Relaxed structures: In0.625Al0.0625Ga0.3125As/In0.75Al0.25P on InP(001)

Each layer is strained to the substrate's lattice, and an alloy is one quasirandom cell.

A superlattice of the two layers (Al7As24Ga7In34P24), relaxed in r2SCAN:
96
Lattice="8.3226 0 0 0 8.3226 0 0 0 34.8498" pbc="T T T"
In 0.007 0.004 0.729
Ga 4.157 0.003 0.73
Ga 0.006 4.157 0.709
Al 4.156 4.158 0.717
As 6.24 4.149 2.047
As 2.084 4.146 2.059
As 2.192 0.019 2.179
As 6.133 0.017 2.168
In 2.12 2.127 3.726
In 6.204 2.127 3.716
In 2.12 6.202 3.66
In 6.204 6.202 3.654
As 8.321 2.077 5.247
As 8.322 6.243 5.155
As 4.164 6.14 5.277
As 4.165 2.197 5.368
In 0 4.202 6.766
Ga 4.163 4.214 6.777
In 0 8.278 6.77
In 4.163 8.29 6.773
As 2.185 4.259 8.231
As 6.139 4.259 8.233
As 2.081 8.223 8.343
As 6.244 8.223 8.345
In 2.122 2.112 9.74
In 6.202 2.112 9.74
Ga 2.118 6.207 9.737
Ga 6.206 6.207 9.737
As 0 6.138 11.061
As 0.001 2.182 11.236
As 4.162 6.232 11.176
As 4.162 2.072 11.355
Ga 0 4.205 12.586
Al 4.163 4.19 12.608
In 0 8.277 12.61
Ga 4.162 8.274 12.622
As 2.079 4.193 13.936
As 6.245 4.192 13.94
As 2.186 8.298 14.063
As 6.137 8.299 14.067
In 2.115 2.127 15.551
In 6.208 2.127 15.559
In 2.116 6.2 15.604
In 6.207 6.2 15.608
As 0.004 2.079 17.084
As 0.002 6.242 17.116
As 4.157 2.211 17.185
As 4.16 6.114 17.218
In 4.156 0.007 18.608
In 0.006 0.005 18.67
In 0.005 4.154 18.669
Al 4.157 4.157 18.681
P 2.196 4.168 20.04
P 6.128 4.159 20.021
P 6.216 0.001 20.088
P 2.108 8.314 20.109
In 2.146 2.094 21.531
In 6.177 2.094 21.522
In 6.181 6.227 21.527
In 2.147 6.226 21.572
P 8.319 2.088 22.881
P 8.304 6.235 22.923
P 4.165 2.08 23.098
P 4.19 6.242 23.137
Al 4.179 0.019 24.367
In 8.295 0.021 24.354
Al 4.18 4.141 24.36
In 8.295 4.142 24.35
P 2.182 4.16 25.64
P 2.189 0.001 25.665
P 6.133 4.057 25.736
P 6.123 0.104 25.76
In 2.137 2.094 27.115
Al 6.185 2.095 27.113
In 2.142 6.228 27.112
In 6.184 6.229 27.11
P 8.218 2.079 28.388
P 0 6.247 28.481
P 4.268 2.174 28.556
P 4.165 6.151 28.651
In 8.3 0.025 29.912
Al 4.182 4.142 29.927
In 8.3 4.139 29.901
In 4.183 0.024 29.971
P 2.186 4.138 31.24
P 6.133 4.159 31.288
P 2.064 0.017 31.376
P 6.259 0.002 31.426
In 2.113 2.121 32.801
In 6.211 2.123 32.819
In 2.113 6.198 32.766
In 6.212 6.199 32.817
P 0.005 2.195 34.227
P 0.014 6.129 34.225
P 4.156 2.085 34.329
P 4.149 6.24 34.327
